Relaxed structures: amorphous La0.5Ti0.5O1.5N0.17 on 4H-SiC

The learned potential PET-MAD made the insulator by melting and quenching. DFT then relaxed each cell, the stacks only partly.

A periodic stack with two interfaces, and hydrogen caps where the channel is cut (C120H24La17N7O61Si120Ti17), relaxed in r2SCAN:
366
Lattice="9.2284 5.328 0 -9.2284 5.328 0 0 0 44.7026" pbc="T T T"
Si 0.011 0.021 0.032
Si 1.58 2.619 0.044
Si -6.151 5.269 0.026
Si 3.029 5.313 0.017
Si 6.134 5.288 0.037
Si 4.596 7.949 0.015
Si -1.58 2.636 0.059
C -3.064 7.085 0.543
C -0.009 1.782 0.642
C -4.606 4.399 0.638
C -1.563 4.416 0.635
C 4.591 4.422 0.622
C 0.016 7.035 0.559
C 3.064 7.091 0.632
C 6.127 7.059 0.641
C -1.533 9.739 0.601
C 1.52 9.749 0.633
C 1.538 4.395 0.658
C -6.129 7.049 0.653
Si -0.002 1.779 2.525
Si -4.61 4.433 2.518
Si -1.543 4.439 2.518
Si 1.537 4.434 2.523
Si 4.609 4.436 2.514
Si -6.145 7.093 2.522
Si -3.071 7.099 2.48
Si 0.002 7.089 2.481
Si 3.074 7.103 2.517
Si 6.145 7.095 2.527
Si -1.536 9.758 2.502
Si 1.534 9.764 2.518
C -1.538 0.888 3.142
C 1.538 0.888 3.142
C -6.152 3.552 3.142
C -3.076 3.552 3.142
C 0 3.552 3.142
C 3.076 3.552 3.142
C 6.152 3.552 3.142
C -4.614 6.216 3.142
C -1.538 6.216 3.142
C 1.538 6.216 3.142
C 4.614 6.216 3.142
C 0 8.88 3.142
Si -1.538 0.888 5.036
Si 1.538 0.888 5.036
Si -6.152 3.552 5.036
Si -3.076 3.552 5.036
Si 0 3.552 5.036
Si 3.076 3.552 5.036
Si 6.152 3.552 5.036
Si -4.614 6.216 5.036
Si -1.538 6.216 5.036
Si 1.538 6.216 5.036
Si 4.614 6.216 5.036
Si 0 8.88 5.036
C -3.076 1.776 5.666
C 0 1.776 5.666
C 3.076 1.776 5.666
C -7.69 4.44 5.666
C -4.614 4.44 5.666
C -1.538 4.44 5.666
C 1.538 4.44 5.666
C 4.614 4.44 5.666
C 7.69 4.44 5.666
C -3.076 7.104 5.666
C 0 7.104 5.666
C 3.076 7.104 5.666
Si -3.076 1.776 7.554
Si 0 1.776 7.554
Si 3.076 1.776 7.554
Si -7.69 4.44 7.554
Si -4.614 4.44 7.554
Si -1.538 4.44 7.554
Si 1.538 4.44 7.554
Si 4.614 4.44 7.554
Si 7.69 4.44 7.554
Si -3.076 7.104 7.554
Si 0 7.104 7.554
Si 3.076 7.104 7.554
C 0 0 8.178
C -4.614 2.664 8.178
C -1.538 2.664 8.178
C 1.538 2.664 8.178
C 4.614 2.664 8.178
C -6.152 5.328 8.178
C -3.076 5.328 8.178
C 0 5.328 8.178
C 3.076 5.328 8.178
C 6.152 5.328 8.178
C -1.538 7.992 8.178
C 1.538 7.992 8.178
Si 0 0 10.071
Si -4.614 2.664 10.071
Si -1.538 2.664 10.071
Si 1.538 2.664 10.071
Si 4.614 2.664 10.071
Si -6.152 5.328 10.071
Si -3.076 5.328 10.071
Si 0 5.328 10.071
Si 3.076 5.328 10.071
Si 6.152 5.328 10.071
Si -1.538 7.992 10.071
Si 1.538 7.992 10.071
C -3.076 1.776 10.702
C 0 1.776 10.702
C 3.076 1.776 10.702
C -7.69 4.44 10.702
C -4.614 4.44 10.702
C -1.538 4.44 10.702
C 1.538 4.44 10.702
C 4.614 4.44 10.702
C 7.69 4.44 10.702
C -3.076 7.104 10.702
C 0 7.104 10.702
C 3.076 7.104 10.702
H -3.076 1.776 11.772
H 0 1.776 11.772
H 3.076 1.776 11.772
H -7.69 4.44 11.772
H -4.614 4.44 11.772
H -1.538 4.44 11.772
H 1.538 4.44 11.772
H 4.614 4.44 11.772
H 7.69 4.44 11.772
H -3.076 7.104 11.772
H 0 7.104 11.772
H 3.076 7.104 11.772
H -3.076 1.776 15.632
H 0 1.776 15.632
H 3.076 1.776 15.632
H -7.69 4.44 15.632
H -4.614 4.44 15.632
H -1.538 4.44 15.632
H 1.538 4.44 15.632
H 4.614 4.44 15.632
H 7.69 4.44 15.632
H -3.076 7.104 15.632
H 0 7.104 15.632
H 3.076 7.104 15.632
C -3.076 1.776 16.702
C 0 1.776 16.702
C 3.076 1.776 16.702
C -7.69 4.44 16.702
C -4.614 4.44 16.702
C -1.538 4.44 16.702
C 1.538 4.44 16.702
C 4.614 4.44 16.702
C 7.69 4.44 16.702
C -3.076 7.104 16.702
C 0 7.104 16.702
C 3.076 7.104 16.702
Si 0 0 17.333
Si -4.614 2.664 17.333
Si -1.538 2.664 17.333
Si 1.538 2.664 17.333
Si 4.614 2.664 17.333
Si -6.152 5.328 17.333
Si -3.076 5.328 17.333
Si 0 5.328 17.333
Si 3.076 5.328 17.333
Si 6.152 5.328 17.333
Si -1.538 7.992 17.333
Si 1.538 7.992 17.333
C 0 0 19.227
C -4.614 2.664 19.227
C -1.538 2.664 19.227
C 1.538 2.664 19.227
C 4.614 2.664 19.227
C -6.152 5.328 19.227
C -3.076 5.328 19.227
C 0 5.328 19.227
C 3.076 5.328 19.227
C 6.152 5.328 19.227
C -1.538 7.992 19.227
C 1.538 7.992 19.227
Si -3.076 1.776 19.85
Si 0 1.776 19.85
Si 3.076 1.776 19.85
Si -7.69 4.44 19.85
Si -4.614 4.44 19.85
Si -1.538 4.44 19.85
Si 1.538 4.44 19.85
Si 4.614 4.44 19.85
Si 7.69 4.44 19.85
Si -3.076 7.104 19.85
Si 0 7.104 19.85
Si 3.076 7.104 19.85
C -3.076 1.776 21.738
C 0 1.776 21.738
C 3.076 1.776 21.738
C -7.69 4.44 21.738
C -4.614 4.44 21.738
C -1.538 4.44 21.738
C 1.538 4.44 21.738
C 4.614 4.44 21.738
C 7.69 4.44 21.738
C -3.076 7.104 21.738
C 0 7.104 21.738
C 3.076 7.104 21.738
Si -1.538 0.888 22.369
Si 1.538 0.888 22.369
Si -6.152 3.552 22.369
Si -3.076 3.552 22.369
Si 0 3.552 22.369
Si 3.076 3.552 22.369
Si 6.152 3.552 22.369
Si -4.614 6.216 22.369
Si -1.538 6.216 22.369
Si 1.538 6.216 22.369
Si 4.614 6.216 22.369
Si 0 8.88 22.369
C -1.538 0.888 24.262
C 1.538 0.888 24.262
C -6.152 3.552 24.262
C -3.076 3.552 24.262
C 0 3.552 24.262
C 3.076 3.552 24.262
C 6.152 3.552 24.262
C -4.614 6.216 24.262
C -1.538 6.216 24.262
C 1.538 6.216 24.262
C 4.614 6.216 24.262
C 0 8.88 24.262
Si 0.006 1.785 24.87
Si 3.081 1.782 24.879
Si -7.683 4.441 24.882
Si -4.614 4.446 24.898
Si -1.544 4.436 24.906
Si 1.532 4.442 24.88
Si 4.604 4.442 24.896
Si 7.691 4.451 24.908
Si -3.069 7.105 24.888
Si 0.006 7.108 24.908
Si 3.08 7.116 24.886
Si 6.147 7.1 24.888
C 0.028 1.819 26.737
C 3.098 1.81 26.755
C -1.556 4.433 26.818
C -7.669 4.465 26.761
C -4.612 4.479 26.795
C 1.517 4.472 26.754
C 4.573 4.455 26.791
C -3.044 7.13 26.781
C 0.019 7.132 26.827
C 6.143 7.102 26.759
C 3.091 7.162 26.754
C 7.696 4.494 26.85
Si 0.066 0.069 27.344
Si -1.542 2.616 27.39
Si -4.588 2.691 27.41
Si 1.568 2.711 27.362
Si -0.014 5.332 27.421
Si -6.148 5.382 27.383
Si -3.082 5.355 27.421
Si 3.022 5.407 27.36
Si 6.076 5.354 27.438
Si -4.591 8.002 27.4
Si -1.513 8.033 27.394
Si 1.581 8.039 27.446
O 0.255 0.233 28.986
O -1.536 2.416 29.009
O 1.682 2.677 29.013
O -4.506 2.769 29.027
O -6.219 5.497 29.032
O 2.824 5.55 28.965
O -4.443 7.941 29.04
O -0.092 5.314 29.054
O 5.928 5.282 29.073
O -3.083 5.462 29.101
O -1.546 8.086 29.107
O 1.642 8.113 29.082
Ti 1.601 1.124 30.131
Ti -2.827 7.147 30.102
La 7.69 5.087 30.375
La -1.439 4.022 30.509
La 3.537 4.21 30.471
La -5.606 3.789 30.603
La 0.715 6.82 30.73
O -1.637 6.291 31.146
O -7.598 4.865 31.16
O 3.004 1.976 31.302
O 0.291 1.809 31.418
O 1.037 4.511 31.531
N -3.481 8.388 31.579
O 3.095 6.857 31.951
O -4.299 5.444 32.109
O -0.448 8.596 32.239
Ti -4.794 7.218 32.387
N 7.15 5.714 32.653
Ti 0.653 3.235 32.772
La -8.487 5.247 33.177
O -3.94 3.006 33.256
N -1.154 3.333 33.287
O 3.954 3.755 33.26
Ti 5.831 4.309 33.286
Ti 3.78 7.238 33.545
O -6.294 3.941 33.566
Ti -2.415 1.789 33.736
O 1.486 1.958 33.871
Ti -4.658 4.785 33.947
Ti -0.896 7.978 33.867
O -0.393 6.225 33.99
O -5.181 6.638 34.186
O 5.133 6.002 34.279
O 1.427 4.353 34.461
N -2.604 8.598 34.533
Ti -1.189 4.747 34.637
Ti 2.824 3.083 34.667
O -2.938 5.175 34.735
O 0.424 8.709 34.838
O 2.78 7.289 35.072
O -1.553 1.399 35.367
Ti 2.256 9.202 35.711
O -5.23 4.497 35.85
O -7.825 5.53 35.856
La 1.435 5.989 36.232
N 3.461 3.126 36.335
La -3.881 6.93 36.283
O -0.696 4.865 36.392
Ti -0.087 1.097 36.517
La 5.866 5.436 36.819
O 1.881 8.428 37.321
O 8.321 5.257 37.535
O 0.35 2.435 37.637
O -3 8.6 37.747
O 3.366 5.763 37.821
O -3.258 2.095 37.933
O -3.126 5.951 38.418
La 2.249 3.652 38.524
La -1.624 3.901 38.468
La 3.853 7.94 38.681
Ti -2.588 7.545 39.175
La 0.409 9.438 39.188
O -0.785 7.423 39.505
O 0.349 4.438 39.732
O 2.707 2.905 40.525
N 2.404 7.446 40.503
O -3.7 7.99 40.482
O -7.145 4.818 40.602
O 7.92 4.762 40.587
O -2.057 3.312 40.672
O -4.639 3.923 40.837
La -5.307 6.381 41.419
La 0.359 6.549 41.496
La 0.181 2.757 41.607
La 4.308 4.529 41.627
Ti 2.861 8.734 41.699
Ti -3.19 3.552 42.07
Ti -1.436 9.799 42.338
N -1.305 8.049 42.864
O -0.01 4.927 43.048
O -3.139 5.155 42.994
O 1.624 8.026 43.041
O 4.615 7.951 43.04
O -0.07 0.156 43.084
O 1.682 2.526 43.139
O -1.768 2.665 43.12
O 4.518 2.708 43.057
O -6.116 5.106 43.112
O 6.157 5.214 43.057
O 2.951 5.35 43.093
Si -1.491 7.947 44.58
Si 0.002 5.209 44.674
Si -3.09 5.293 44.686
Si -4.633 7.972 44.692
Si 1.54 7.979 44.691

A periodic stack with two interfaces, and hydrogen caps where the channel is cut (C120H24La17N7O61Si120Ti17), relaxed in r2SCAN:
366
Lattice="9.2284 5.328 0 -9.2284 5.328 0 0 0 44.6935" pbc="T T T"
Si -6.152 5.314 0.002
Si -3.043 5.358 0.038
Si -1.586 8.026 0.038
Si -0.01 5.315 0.352
C 0.014 1.764 0.633
C 3.074 1.777 0.593
C -4.595 4.43 0.592
C 1.55 4.434 0.589
C 4.599 4.433 0.603
C 7.692 4.474 0.59
C 0 7.118 0.57
C 3.062 7.104 0.612
C 6.156 7.097 0.615
C 1.525 9.766 0.615
C -1.536 4.409 0.664
C -3.077 7.115 0.696
Si 0.002 1.763 2.506
Si -7.693 4.441 2.499
Si -4.613 4.437 2.494
Si 1.547 4.433 2.539
Si 4.615 4.441 2.492
Si 7.687 4.455 2.491
Si -6.154 7.101 2.495
Si -3.084 7.109 2.539
Si 0.002 7.112 2.539
Si 3.079 7.107 2.496
Si 6.155 7.097 2.496
Si -1.543 4.427 2.562
C -1.538 0.888 3.142
C 1.538 0.888 3.142
C -6.152 3.552 3.142
C -3.076 3.552 3.142
C 0 3.552 3.142
C 3.076 3.552 3.142
C 6.152 3.552 3.142
C -4.614 6.216 3.142
C -1.538 6.216 3.142
C 1.538 6.216 3.142
C 4.614 6.216 3.142
C 0 8.88 3.142
Si -1.538 0.888 5.036
Si 1.538 0.888 5.036
Si -6.152 3.552 5.036
Si -3.076 3.552 5.036
Si 0 3.552 5.036
Si 3.076 3.552 5.036
Si 6.152 3.552 5.036
Si -4.614 6.216 5.036
Si -1.538 6.216 5.036
Si 1.538 6.216 5.036
Si 4.614 6.216 5.036
Si 0 8.88 5.036
C -3.076 1.776 5.666
C 0 1.776 5.666
C 3.076 1.776 5.666
C -7.69 4.44 5.666
C -4.614 4.44 5.666
C -1.538 4.44 5.666
C 1.538 4.44 5.666
C 4.614 4.44 5.666
C 7.69 4.44 5.666
C -3.076 7.104 5.666
C 0 7.104 5.666
C 3.076 7.104 5.666
Si -3.076 1.776 7.554
Si 0 1.776 7.554
Si 3.076 1.776 7.554
Si -7.69 4.44 7.554
Si -4.614 4.44 7.554
Si -1.538 4.44 7.554
Si 1.538 4.44 7.554
Si 4.614 4.44 7.554
Si 7.69 4.44 7.554
Si -3.076 7.104 7.554
Si 0 7.104 7.554
Si 3.076 7.104 7.554
C 0 0 8.178
C -4.614 2.664 8.178
C -1.538 2.664 8.178
C 1.538 2.664 8.178
C 4.614 2.664 8.178
C -6.152 5.328 8.178
C -3.076 5.328 8.178
C 0 5.328 8.178
C 3.076 5.328 8.178
C 6.152 5.328 8.178
C -1.538 7.992 8.178
C 1.538 7.992 8.178
Si 0 0 10.071
Si -4.614 2.664 10.071
Si -1.538 2.664 10.071
Si 1.538 2.664 10.071
Si 4.614 2.664 10.071
Si -6.152 5.328 10.071
Si -3.076 5.328 10.071
Si 0 5.328 10.071
Si 3.076 5.328 10.071
Si 6.152 5.328 10.071
Si -1.538 7.992 10.071
Si 1.538 7.992 10.071
C -3.076 1.776 10.702
C 0 1.776 10.702
C 3.076 1.776 10.702
C -7.69 4.44 10.702
C -4.614 4.44 10.702
C -1.538 4.44 10.702
C 1.538 4.44 10.702
C 4.614 4.44 10.702
C 7.69 4.44 10.702
C -3.076 7.104 10.702
C 0 7.104 10.702
C 3.076 7.104 10.702
H -3.076 1.776 11.772
H 0 1.776 11.772
H 3.076 1.776 11.772
H -7.69 4.44 11.772
H -4.614 4.44 11.772
H -1.538 4.44 11.772
H 1.538 4.44 11.772
H 4.614 4.44 11.772
H 7.69 4.44 11.772
H -3.076 7.104 11.772
H 0 7.104 11.772
H 3.076 7.104 11.772
H -3.076 1.776 15.632
H 0 1.776 15.632
H 3.076 1.776 15.632
H -7.69 4.44 15.632
H -4.614 4.44 15.632
H -1.538 4.44 15.632
H 1.538 4.44 15.632
H 4.614 4.44 15.632
H 7.69 4.44 15.632
H -3.076 7.104 15.632
H 0 7.104 15.632
H 3.076 7.104 15.632
C -3.076 1.776 16.702
C 0 1.776 16.702
C 3.076 1.776 16.702
C -7.69 4.44 16.702
C -4.614 4.44 16.702
C -1.538 4.44 16.702
C 1.538 4.44 16.702
C 4.614 4.44 16.702
C 7.69 4.44 16.702
C -3.076 7.104 16.702
C 0 7.104 16.702
C 3.076 7.104 16.702
Si 0 0 17.333
Si -4.614 2.664 17.333
Si -1.538 2.664 17.333
Si 1.538 2.664 17.333
Si 4.614 2.664 17.333
Si -6.152 5.328 17.333
Si -3.076 5.328 17.333
Si 0 5.328 17.333
Si 3.076 5.328 17.333
Si 6.152 5.328 17.333
Si -1.538 7.992 17.333
Si 1.538 7.992 17.333
C 0 0 19.227
C -4.614 2.664 19.227
C -1.538 2.664 19.227
C 1.538 2.664 19.227
C 4.614 2.664 19.227
C -6.152 5.328 19.227
C -3.076 5.328 19.227
C 0 5.328 19.227
C 3.076 5.328 19.227
C 6.152 5.328 19.227
C -1.538 7.992 19.227
C 1.538 7.992 19.227
Si -3.076 1.776 19.85
Si 0 1.776 19.85
Si 3.076 1.776 19.85
Si -7.69 4.44 19.85
Si -4.614 4.44 19.85
Si -1.538 4.44 19.85
Si 1.538 4.44 19.85
Si 4.614 4.44 19.85
Si 7.69 4.44 19.85
Si -3.076 7.104 19.85
Si 0 7.104 19.85
Si 3.076 7.104 19.85
C -3.076 1.776 21.738
C 0 1.776 21.738
C 3.076 1.776 21.738
C -7.69 4.44 21.738
C -4.614 4.44 21.738
C -1.538 4.44 21.738
C 1.538 4.44 21.738
C 4.614 4.44 21.738
C 7.69 4.44 21.738
C -3.076 7.104 21.738
C 0 7.104 21.738
C 3.076 7.104 21.738
Si -1.538 0.888 22.368
Si 1.538 0.888 22.368
Si -6.152 3.552 22.368
Si -3.076 3.552 22.368
Si 0 3.552 22.368
Si 3.076 3.552 22.368
Si 6.152 3.552 22.368
Si -4.614 6.216 22.368
Si -1.538 6.216 22.368
Si 1.538 6.216 22.368
Si 4.614 6.216 22.368
Si 0 8.88 22.368
C -1.538 0.888 24.262
C 1.538 0.888 24.262
C -6.152 3.552 24.262
C -3.076 3.552 24.262
C 0 3.552 24.262
C 3.076 3.552 24.262
C 6.152 3.552 24.262
C -4.614 6.216 24.262
C -1.538 6.216 24.262
C 1.538 6.216 24.262
C 4.614 6.216 24.262
C 0 8.88 24.262
Si 0.007 1.772 24.877
Si 3.076 1.78 24.893
Si -7.688 4.441 24.907
Si -4.612 4.431 24.891
Si -1.542 4.444 24.887
Si 1.536 4.441 24.897
Si 4.609 4.436 24.884
Si -3.08 7.104 24.889
Si 0.001 7.102 24.919
Si 3.074 7.101 24.931
Si 6.153 7.102 24.893
Si -1.533 9.769 24.879
C 0.018 1.771 26.741
C 3.078 1.787 26.789
C -4.608 4.417 26.765
C -1.559 4.446 26.768
C 1.529 4.439 26.777
C 4.601 4.436 26.759
C 7.7 4.446 26.752
C -7.68 4.454 26.804
C -3.084 7.106 26.773
C -0.006 7.109 26.848
C 6.163 7.092 26.791
C 3.07 7.094 26.856
Si -1.505 2.663 27.325
Si 6.146 5.298 27.327
Si -0.004 0.016 27.436
Si 1.529 2.665 27.387
Si 4.615 2.675 27.421
Si -6.116 5.33 27.361
Si -3.097 5.327 27.397
Si -0.02 5.298 27.436
Si 3.067 5.297 27.449
Si -1.566 8.017 27.373
Si 1.544 8.022 27.482
Si 4.625 7.979 27.474
O -1.334 2.672 28.954
O 6.125 5.144 28.984
O -5.947 5.405 29.007
O -3.252 5.415 29.036
O -1.703 8.139 29.033
O -0.025 0.057 29.054
O -4.477 2.601 29.084
O 1.48 2.717 29.059
O 3.081 5.064 29.077
O 1.471 8.142 29.114
N 4.624 2.706 29.177
N -0.093 5.148 29.155
Ti 0.058 3.587 30.06
Ti 6.129 3.621 30.141
Ti -4.557 6.09 30.155
Ti 3.165 3.641 30.308
La -2.899 1.73 30.402
La -0.084 7.111 30.447
La -7.69 5.012 30.617
O -6.105 7.12 31.052
O -2.933 7.147 31.178
O 1.501 4.133 31.346
O 7.06 4.658 31.449
O -1.157 3.057 31.46
N 4.518 4.197 31.579
O -4.896 4.897 31.586
O 0.969 8.501 32.066
O 0.961 0.669 32.822
O -0.668 6.017 32.782
Ti 5.765 4.766 32.856
O 5.813 6.652 32.912
Ti -2.298 6.851 32.865
La -6.037 7.024 33.309
La -4.702 3.467 33.39
La 1.491 5.377 33.392
La -0.609 2.21 33.504
O -2.055 8.492 33.635
O -3.584 6.23 33.938
O 2.982 7.092 33.97
La 0.529 9.361 34.144
O 1.532 3.119 34.358
O -6.254 4.858 34.372
O 4.879 4.31 34.559
O 8.106 5.709 34.966
O -1.699 3.033 35.519
La 4.032 6.148 35.788
La -3.037 7.916 35.787
O -4.606 3.67 36.024
O 1.524 5.362 35.971
O -5.47 6.977 35.993
O -0.305 7.741 36.069
Ti -5.898 5.214 36.194
O -7.667 5.369 36.46
Ti -1.554 1.052 36.616
O -2.638 5.577 36.645
La 1.865 3.028 36.69
Ti -2.852 3.762 36.699
Ti 0.841 6.732 37.011
O 5.916 6.876 37.03
O 2.376 7.636 37.332
O 7.818 4.889 37.631
N -0.162 2.032 37.743
O 3.724 4.608 37.68
O -3.371 8.098 38.188
O -5.713 4.976 38.288
La -8.606 4.987 38.55
N -2.607 3.646 38.721
O 0.165 6.275 38.688
La -2.208 6.135 38.858
La 4.129 7.796 38.882
Ti 4.467 3.593 38.957
O 3.196 2.272 39.068
Ti -1.044 2.644 39.247
Ti -5.705 5.909 39.847
O -0.842 1.13 40.392
O 2.958 6.359 40.5
O -0.219 3.632 40.623
O 4.968 4.292 40.629
O -4.012 6.061 40.619
O 5.497 6.881 40.634
O 0.622 8.896 40.62
O -5.763 3.964 40.73
O -7.378 5.933 40.659
O -1.706 7.318 40.809
La 0.707 6.587 41.072
La 7.487 4.483 41.384
La -3.27 3.634 41.604
Ti 4.34 5.833 41.617
Ti -7.241 4.36 41.765
Ti -0.009 2.187 41.942
Ti -3.093 6.963 42.132
O 0.06 0.106 42.94
N -1.416 2.641 42.964
O 1.426 2.663 43.026
O 6 5.324 43.003
O 3.055 5.364 43.012
O 4.594 7.803 43.039
O 1.521 8.101 42.981
O -6.233 5.201 43.083
N -2.777 5.455 43.053
O -4.445 7.848 43.057
O -1.687 8.078 43.114
Si 0.014 0.018 44.614
Si 3.089 5.344 44.635
Si 6.118 5.333 44.635
Si 1.568 8.018 44.627
Si -1.517 2.624 44.67
Si 1.528 2.64 44.654
Si -4.603 7.977 44.68
Si 4.612 7.955 44.656
